Relaxed point defects in MgSnAu2O4 (P2/m)

Each is one defect in a periodic cell, named by the atoms that it adds and removes. Nearby atoms may have rearranged, and its site needn't be the most stable one. Unless it was free, the lattice is the bulk crystal's, which may come from another functional.

Sn in place of one O atom (Au16Mg8O31Sn9, charge +4), loosely relaxed in r2SCAN:
64
Lattice="-3.5781 6.3852 -6.1342 -3.5781 -6.3852 -6.1342 -10.8893 0 0.0923" pbc="T T T"
O -10.782 -0.013 -11.201
O -16.17 0 -11.109
Au -13.518 -1.963 -9.168
Au -8.029 -1.5 -9.242
Au -10.77 0.023 -9.15
Au -5.349 0.003 -9.156
Au -8.072 1.616 -9.187
Sn -13.513 0.583 -8.873
O -5.432 -3.192 -7.171
O -7.988 -1.452 -7.191
O -5.361 3.184 -7.167
O -13.515 -4.79 -7.069
O -8.113 -4.831 -7.09
O -10.824 -3.196 -7.107
O -13.519 -1.635 -7.11
O -10.821 0.005 -7.108
O -5.334 0.017 -7.128
O -13.49 1.442 -7.059
O -8.037 1.595 -7.129
O -10.871 3.172 -7.14
O -8.018 4.706 -7.146
O -13.498 4.848 -7.059
Mg -8.875 -3.063 -6.54
Mg -8.976 3.154 -6.15
Mg -3.576 -6.366 -6.125
Sn -6.298 -4.785 -6.1
Mg -3.605 -3.211 -6.147
Sn -11.743 -1.592 -6.084
Sn -6.254 -1.572 -6.102
Mg -8.953 0.037 -6.106
Sn -6.265 1.609 -6.108
Mg -14.455 3.204 -6.051
Sn -11.727 4.782 -6.077
Sn -6.252 4.772 -6.122
Sn -11.775 -4.764 -6.045
Sn -11.697 1.595 -6.013
Mg -3.58 0.001 -5.923
O -4.518 -4.782 -5.108
O -7.217 -3.162 -5.137
O -9.93 -1.618 -5.099
O -4.485 -1.624 -5.11
O -7.142 0.01 -5.055
O -9.908 1.584 -5.056
O -4.486 1.632 -5.097
O -12.637 3.175 -5.056
O -7.155 3.197 -5.078
O -9.931 4.705 -5.092
O -4.476 4.804 -5.141
O -12.696 -3.134 -5.043
O -12.579 -0.022 -5.011
Au -9.981 -3.77 -4.16
Au -7.272 -3.173 -3.068
Au -1.83 -3.145 -3.078
Au -4.493 -1.648 -3.06
Au -1.839 3.172 -3.088
Au -9.904 -1.34 -2.976
Au -12.666 0 -2.957
Au -7.15 0.032 -2.984
Au -9.906 1.587 -2.994
Au -4.513 1.598 -3.041
Au -7.179 3.178 -3.037
O -1.842 0.015 -1.009
O -7.208 0.055 -0.883
Mg -5.332 -0.145 -0.152

Sn in place of one O atom (Au16Mg8O31Sn9, charge +3, atomic moments summing to 0.9 μB), loosely relaxed in r2SCAN:
64
Lattice="-3.5781 6.3852 -6.1342 -3.5781 -6.3852 -6.1342 -10.8893 0 0.0923" pbc="T T T"
O -10.774 -0.019 -11.213
O -16.192 -0.028 -11.125
Au -13.514 -2.014 -9.177
Au -8.03 -1.518 -9.247
Au -10.762 0.015 -9.153
Au -5.362 -0.007 -9.171
Au -8.073 1.605 -9.192
Sn -13.518 0.544 -8.805
O -5.429 -3.192 -7.165
O -7.994 -1.458 -7.194
O -5.361 3.183 -7.17
O -8.016 4.716 -7.151
O -13.482 -4.79 -7.054
O -8.116 -4.825 -7.083
O -10.829 -3.154 -7.132
O -13.523 -1.603 -7.09
O -10.834 0.025 -7.103
O -5.341 0.018 -7.132
O -8.042 1.599 -7.131
O -10.873 3.164 -7.142
O -13.5 4.831 -7.078
O -13.503 1.478 -7.003
Mg -8.895 -3.061 -6.521
Mg -3.593 -3.205 -6.152
Mg -8.98 3.163 -6.154
Sn -6.299 -4.786 -6.096
Sn -11.742 -1.582 -6.076
Sn -6.259 -1.57 -6.109
Mg -8.964 0.043 -6.111
Sn -6.268 1.608 -6.116
Mg -14.445 3.194 -6.053
Sn -11.726 4.784 -6.09
Sn -6.249 4.777 -6.13
Mg -14.45 -6.366 -6.041
Sn -11.733 -4.76 -6.013
Sn -11.7 1.602 -5.995
Mg -3.578 0.002 -5.91
O -4.515 -4.782 -5.116
O -7.215 -3.159 -5.139
O -9.921 -1.559 -5.109
O -4.497 -1.621 -5.111
O -7.148 0.013 -5.066
O -9.903 1.597 -5.053
O -4.501 1.631 -5.091
O -7.154 3.201 -5.094
O -9.925 4.717 -5.121
O -4.472 4.796 -5.15
O -12.716 -3.106 -5.038
O -12.578 -0.013 -4.992
O -12.627 3.193 -5.043
Au -9.978 -3.822 -4.17
Au -7.276 -3.19 -3.069
Au -1.825 -3.145 -3.081
Au -4.494 -1.651 -3.063
Au -7.176 3.202 -3.051
Au -1.832 3.176 -3.08
Au -9.899 -1.378 -2.998
Au -7.159 0.02 -2.997
Au -9.891 1.561 -2.983
Au -4.517 1.592 -3.033
Au -12.66 -0.001 -2.949
O -1.832 0.021 -1.005
O -7.214 0.036 -0.913
Mg -5.346 -0.142 -0.14

Sn in place of one Mg atom (Au16Mg7O32Sn9, charge +1, atomic moments summing to 0.8 μB), loosely relaxed in r2SCAN:
64
Lattice="-3.5781 6.3852 -6.1342 -3.5781 -6.3852 -6.1342 -10.8893 0 0.0923" pbc="T T T"
O -10.747 0 -11.236
O -16.205 0 -11.148
Au -10.797 -0.002 -9.172
Au -5.347 -0.002 -9.161
Au -10.811 3.191 -9.156
Au -13.521 -1.605 -9.128
Au -8.078 -1.596 -9.15
Au -13.521 1.596 -9.128
Au -8.078 1.593 -9.148
Au -16.256 3.188 -9.112
O -13.532 -4.81 -7.051
O -8.128 -4.784 -7.117
O -10.848 -3.18 -7.108
O -5.406 -3.198 -7.136
O -13.537 -1.598 -7.063
O -8.079 -1.592 -7.088
O -10.851 0.005 -7.117
O -5.405 0.004 -7.116
O -13.537 1.602 -7.062
O -8.079 1.597 -7.085
O -10.851 3.188 -7.105
O -5.409 3.206 -7.134
O -13.532 4.815 -7.051
O -8.128 4.788 -7.114
Sn -11.678 -4.755 -6.054
Sn -6.366 -4.751 -6.131
Mg -9.021 -3.166 -6.09
Sn -11.746 -1.585 -6.087
Sn -6.298 -1.59 -6.095
Mg -9.023 0.001 -6.09
Sn -11.747 1.587 -6.084
Sn -6.299 1.591 -6.093
Mg -3.579 3.132 -6.137
Mg -9.023 3.169 -6.089
Sn -6.367 4.754 -6.126
Mg -14.467 -3.129 -6.044
Mg -14.467 0.001 -6.043
Sn -11.679 4.759 -6.049
O -9.918 -4.785 -5.065
O -4.513 -4.813 -5.129
O -7.195 -3.186 -5.071
O -9.966 -1.595 -5.094
O -4.509 -1.599 -5.117
O -12.642 -0.002 -5.061
O -7.194 -0.002 -5.065
O -9.966 1.594 -5.092
O -4.509 1.6 -5.117
O -7.198 3.183 -5.069
O -9.917 4.787 -5.063
O -4.513 4.813 -5.128
O -12.636 -3.203 -5.049
O -12.638 3.2 -5.048
Au -4.521 -1.601 -3.051
Au -4.522 1.596 -3.052
Au -9.967 -1.598 -3.031
Au -12.697 -0.004 -3.016
Au -7.248 -0.004 -3.01
Au -9.967 1.592 -3.03
Au -12.677 3.188 -2.978
Au -7.233 3.189 -3.022
O -1.841 0.003 -1.028
O -7.297 0.003 -0.947
Mg -5.445 0.002 0.044
Sn -10.888 0.001 0.091

Sn in place of one Mg atom (Au32Mg15O64Sn17, charge +2), loosely relaxed in r2SCAN:
128
Lattice="10.8893 -6.3852 -0.0923 10.8893 6.3852 -0.0923 -3.7332 0 12.3608" pbc="T T T"
Mg 10.889 -3.126 -0.092
Sn 8.168 -1.585 -0.066
Mg 10.889 0 -0.092
Sn 8.168 1.585 -0.065
Mg 10.89 3.126 -0.092
Mg 5.445 -3.193 -0.046
Sn 2.788 -1.622 -0.002
Sn 0.001 0 0
Mg 5.469 0 -0.037
Sn 2.789 1.623 -0.002
Mg 5.445 3.193 -0.046
O 18.184 0.001 0.845
O 9.957 -4.825 0.911
O 12.716 -3.214 0.902
O 9.951 -1.602 0.925
O 15.395 -1.602 0.864
O 12.716 0.001 0.915
O 9.951 1.602 0.925
O 15.395 1.602 0.864
O 12.716 3.215 0.903
O 9.956 4.826 0.911
O 7.281 -3.194 0.969
O 4.54 -1.591 0.991
O 1.826 0.002 1.035
O 7.285 0 0.977
O 4.54 1.591 0.992
O 7.28 3.195 0.97
Au 15.395 -1.603 2.94
Au 18.131 -0.001 2.911
Au 15.395 1.604 2.941
Au 9.969 -4.809 3.033
Au 7.239 -3.198 3.027
Au 12.677 -3.214 2.972
Au 9.956 -1.606 3.002
Au 7.24 0 3.034
Au 12.673 0.002 2.969
Au 9.954 1.607 3.003
Au 7.239 3.198 3.029
Au 12.675 3.215 2.972
Au 9.969 4.808 3.034
Au 4.523 -1.59 3.071
Au 1.804 0.001 3.12
Au 4.524 1.591 3.072
O 12.633 -3.202 5.029
O 15.399 -1.603 5.009
O 12.629 0 5.018
O 18.083 -0.001 4.966
O 15.399 1.604 5.009
O 12.632 3.201 5.029
O 9.965 -4.791 5.091
O 7.194 -3.187 5.075
O 4.514 -1.592 5.137
O 9.957 -1.598 5.07
O 7.189 0 5.087
O 4.514 1.593 5.137
O 9.956 1.6 5.071
O 7.194 3.186 5.077
O 9.964 4.791 5.093
O 1.752 -0.001 5.162
Sn 17.185 -1.6 5.993
Mg 14.462 0 6.013
Sn 17.185 1.6 5.992
Mg 3.578 -3.192 6.134
Mg 9.023 -3.186 6.087
Sn 6.302 -1.596 6.122
Sn 11.745 -1.596 6.054
Mg 9.023 0 6.088
Sn 6.302 1.596 6.123
Sn 11.744 1.597 6.055
Mg 3.578 3.193 6.135
Mg 9.023 3.187 6.09
Sn 0.861 -1.599 6.185
Mg -1.866 0 6.181
Mg 3.584 0 6.164
Sn 0.861 1.6 6.184
O 13.533 -1.593 7.04
O 16.294 0.001 7.015
O 13.533 1.593 7.04
O 8.082 -4.791 7.084
O 5.414 -3.201 7.147
O 10.852 -3.185 7.1
O 8.09 -1.599 7.106
O 10.857 0.001 7.09
O 8.089 1.599 7.107
O 5.413 3.203 7.148
O 10.852 3.188 7.102
O 8.081 4.792 7.086
O 2.647 -1.603 7.168
O -0.037 0.002 7.211
O 5.417 0.001 7.159
O 2.647 1.603 7.168
Au 8.078 -4.807 9.142
Au 10.807 -3.197 9.148
Au 13.522 -1.59 9.105
Au 10.806 0.001 9.142
Au 16.242 0 9.057
Au 13.523 1.59 9.106
Au 10.807 3.199 9.15
Au 8.077 4.81 9.144
Au 5.371 -3.214 9.204
Au 2.65 -1.604 9.236
Au 8.092 -1.606 9.174
Au 5.373 -0.001 9.208
Au 2.65 1.604 9.236
Au 8.09 1.607 9.174
Au 5.369 3.214 9.205
Au -0.085 0.002 9.265
O 16.221 -0.002 11.143
O 10.765 -3.195 11.207
O 13.506 -1.591 11.185
O 10.761 0 11.2
O 13.506 1.591 11.185
O 10.764 3.194 11.208
O 8.09 -4.826 11.265
O 5.33 -3.215 11.274
O 2.651 -1.602 11.312
O 8.095 -1.601 11.251
O -0.139 -0.001 11.332
O 5.33 -0.001 11.262
O 2.651 1.602 11.313
O 8.095 1.602 11.252
O 5.33 3.214 11.275
O 8.089 4.825 11.266
Sn 9.878 -1.584 12.242
Sn 15.257 -1.623 12.179
Mg 12.577 0 12.214
Sn 9.878 1.584 12.242
Sn 15.257 1.622 12.178

One interstitial Au atom (Au33Mg16O64Sn16, charge +3), relaxed in r2SCAN:
129
Lattice="10.8893 -6.3852 -0.0923 10.8893 6.3852 -0.0923 -3.7332 0 12.3608" pbc="T T T"
Mg 10.885 -6.364 -0.051
Sn 13.635 -4.769 -0.109
Mg 10.883 -3.19 -0.057
Sn 8.152 -1.607 -0.068
Sn 13.632 -1.603 -0.111
Mg 16.343 -0.003 -0.137
Sn 8.169 1.584 -0.059
Sn 13.611 1.574 -0.111
Mg 10.882 3.187 -0.077
Mg 16.325 3.19 -0.133
Sn 8.17 4.786 -0.063
Sn 2.72 -1.579 -0.008
Mg 5.447 0.003 -0.038
Mg 10.878 -0.034 -0.037
Mg 5.465 3.195 -0.037
O 9.947 -4.787 0.924
O 12.738 -3.183 0.931
O 9.94 -1.61 0.932
O 15.417 -1.593 0.884
O 12.736 -0.035 0.933
O 18.169 0.002 0.87
O 9.95 1.589 0.932
O 15.392 1.598 0.882
O 12.713 3.178 0.897
O 9.947 4.784 0.928
O 7.265 -3.197 0.963
O 4.5 -1.596 0.974
O 1.847 0.048 1.022
O 7.271 -0.009 0.966
O 4.53 1.605 0.974
O 7.292 3.188 0.975
Au 18.115 0.03 2.921
Au 9.962 -4.775 2.994
Au 7.216 -3.187 3.014
Au 12.701 -3.187 2.981
Au 4.488 -1.61 3.045
Au 9.955 -1.607 3
Au 15.425 -1.589 2.951
Au 7.216 -0.026 3.015
Au 12.692 -0.024 2.984
Au 4.531 1.607 3.044
Au 9.952 1.592 3.003
Au 15.385 1.594 2.951
Au 7.245 3.181 3.034
Au 12.67 3.178 2.963
Au 9.962 4.788 2.995
Au 1.806 0.03 3.071
O 12.651 -3.188 5.032
O 15.418 -1.599 5.021
O 12.64 0 5.034
O 18.07 0.043 4.972
O 15.392 1.595 5.019
O 12.623 3.193 5.022
O 9.971 -4.774 5.063
O 7.178 -3.188 5.065
O 4.493 -1.605 5.113
O 9.974 -1.597 5.068
O 1.749 0.01 5.121
O 7.177 -0.04 5.062
O 4.516 1.594 5.115
O 9.962 1.6 5.074
O 7.202 3.175 5.098
O 9.97 4.794 5.061
Mg 9.035 -6.357 6.034
Sn 17.199 -1.583 6.006
Mg 9.032 -0.026 6.041
Mg 14.467 0.003 6.04
Mg 14.45 3.191 6.034
Sn 6.287 -4.775 6.107
Sn 11.757 -4.776 6.062
Mg 9.033 -3.181 6.05
Sn 0.856 -1.586 6.146
Sn 6.279 -1.609 6.105
Sn 11.762 -1.594 6.067
Mg 3.572 -0.004 6.126
Sn 6.296 1.57 6.102
Sn 11.746 1.597 6.062
Mg 3.59 3.193 6.128
Mg 9.031 3.194 6.078
O 8.096 4.874 7.045
O 8.082 -4.708 7.113
O 10.867 -3.182 7.104
O 8.071 -1.638 7.116
O 13.549 -1.598 7.063
O 10.864 -0.003 7.106
O 16.292 0.012 7.061
O 8.075 1.472 7.086
O 13.523 1.602 7.067
O 10.856 3.204 7.119
O 5.383 -3.195 7.151
O 2.626 -1.595 7.161
O -0.025 0.022 7.196
O 5.387 -0.021 7.151
O 2.653 1.601 7.159
O 5.422 3.187 7.158
Au 13.556 -1.607 9.13
Au 16.201 -0.004 9.106
Au 13.522 1.603 9.133
Au 8.109 -4.474 9.176
Au 5.312 -3.21 9.201
Au 10.872 -3.164 9.156
Au 8.082 -1.759 9.18
Au 2.62 -1.599 9.227
Au 5.292 -0.053 9.202
Au 10.875 -0.004 9.156
Au -0.008 0.052 9.248
Au 8.065 0.859 9.179
Au 2.663 1.601 9.223
Au 5.329 3.154 9.196
Au 10.853 3.224 9.162
Au 8.09 3.3 9.198
Au 8.111 5.749 9.161
O 8.114 -4.712 11.239
O 10.8 -3.183 11.206
O 8.103 -1.64 11.243
O 13.553 -1.604 11.197
O 10.788 -0.012 11.204
O 16.209 0 11.154
O 13.528 1.597 11.2
O 5.326 3.177 11.24
O 10.76 3.192 11.199
O 5.315 -3.198 11.252
O 2.632 -1.599 11.292
O -0.104 0.02 11.297
O 5.314 -0.022 11.256
O 8.09 1.468 11.276
O 2.662 1.595 11.288
O 8.097 4.872 11.304
Sn 15.314 1.596 12.197

Mg in place of one Sn atom (Au32Mg17O64Sn15, charge -2), relaxed in r2SCAN:
128
Lattice="10.8893 -6.3852 -0.0923 10.8893 6.3852 -0.0923 -3.7332 0 12.3608" pbc="T T T"
Sn 8.168 -4.789 -0.064
Sn 13.611 -1.669 -0.115
Sn 8.167 -1.596 -0.069
Mg 10.899 -0.01 -0.091
Mg 16.323 -0.011 -0.139
Sn 13.611 1.597 -0.115
Mg 10.9 3.204 -0.092
Sn 8.167 4.789 -0.069
Mg 5.434 -3.182 -0.046
Sn 2.723 -1.523 -0.023
Mg 5.388 0.043 -0.026
Mg 2.722 1.596 -0.023
Mg 5.387 3.15 -0.025
O 9.931 -4.789 0.943
O 12.709 -3.176 0.923
O 9.948 -1.602 0.922
O 15.41 -1.576 0.888
O 12.729 0 0.912
O 18.158 0.001 0.874
O 9.956 1.597 0.922
O 15.404 1.596 0.878
O 12.73 3.195 0.912
O 9.949 4.796 0.922
O 7.269 -3.192 0.966
O 4.522 -1.618 0.98
O 1.82 -0.016 1.014
O 7.283 0 0.957
O 4.549 1.596 0.977
O 7.283 3.194 0.957
Au 12.676 -3.184 2.947
Au 15.407 -1.589 2.95
Au 18.12 -0.001 2.931
Au 9.94 -4.789 3.011
Au 7.231 -3.195 3.023
Au 4.52 -1.607 3.042
Au 9.95 -1.603 2.997
Au 1.789 -0.008 3.038
Au 7.233 -0.001 3.014
Au 12.68 -0.002 2.966
Au 4.541 1.595 2.999
Au 9.956 1.597 2.995
Au 15.407 1.594 2.953
Au 7.232 3.191 3.013
Au 12.681 3.194 2.965
Au 9.951 4.796 2.996
O 12.628 -3.195 5.023
O 15.405 -1.594 5.032
O 12.634 0 5.032
O 18.083 0 4.993
O 15.41 1.595 5.037
O 12.634 3.19 5.031
O 9.951 -4.789 5.091
O 7.193 -3.195 5.086
O 4.516 -1.6 5.124
O 9.956 -1.599 5.082
O 1.739 0 5.115
O 7.194 -0.004 5.077
O 4.518 1.596 5.108
O 9.957 1.596 5.077
O 7.194 3.195 5.077
O 9.957 4.791 5.081
Mg 14.468 -0.002 6.041
Sn 6.307 -4.789 6.127
Mg 3.579 -3.192 6.133
Mg 9.024 -3.196 6.109
Sn 6.3 -1.597 6.111
Sn 11.745 -1.603 6.065
Mg 3.577 0.003 6.113
Mg 9.022 -0.002 6.09
Sn 6.294 1.596 6.096
Sn 11.745 1.596 6.065
Mg 3.576 3.188 6.114
Mg 9.022 3.194 6.089
Sn 6.3 4.788 6.111
Sn 0.856 -1.59 6.157
Mg -1.865 0.004 6.202
Sn 0.856 1.596 6.157
O 13.533 -1.599 7.05
O 8.082 -4.789 7.116
O 5.407 -3.189 7.146
O 10.861 -3.193 7.108
O 2.645 -1.595 7.141
O 8.084 -1.593 7.099
O 5.407 0.002 7.137
O 10.856 0.002 7.099
O 16.296 -0.003 7.054
O 2.649 1.595 7.132
O 8.079 1.597 7.094
O 13.533 1.596 7.053
O 5.407 3.192 7.137
O 10.856 3.192 7.098
O 8.085 4.786 7.098
O -0.027 0.002 7.2
Au 13.538 -1.605 9.135
Au 16.257 0 9.117
Au 13.534 1.594 9.136
Au 8.059 -4.788 9.225
Au 5.367 -3.192 9.209
Au 10.812 -3.186 9.185
Au 2.65 -1.591 9.226
Au 8.08 -1.586 9.181
Au 5.369 0.001 9.2
Au 10.809 -0.002 9.165
Au 2.66 1.594 9.212
Au 8.083 1.597 9.178
Au 5.37 3.193 9.199
Au 10.81 3.194 9.165
Au 8.082 4.781 9.181
Au -0.076 -0.01 9.276
O 8.052 -4.788 11.247
O 10.781 -3.176 11.208
O 8.079 -1.574 11.243
O 13.541 -1.603 11.209
O 10.76 -0.002 11.219
O 16.207 -0.001 11.173
O 13.534 1.596 11.209
O 10.761 3.193 11.218
O 8.08 4.769 11.242
O 5.318 -3.193 11.266
O 2.652 -1.591 11.301
O -0.108 -0.016 11.3
O 5.332 -0.001 11.257
O 2.67 1.596 11.28
O 8.086 1.597 11.252
O 5.332 3.192 11.256
Mg 7.213 -6.342 12.248
Mg 7.213 -3.235 12.249
Sn 4.433 1.596 12.287
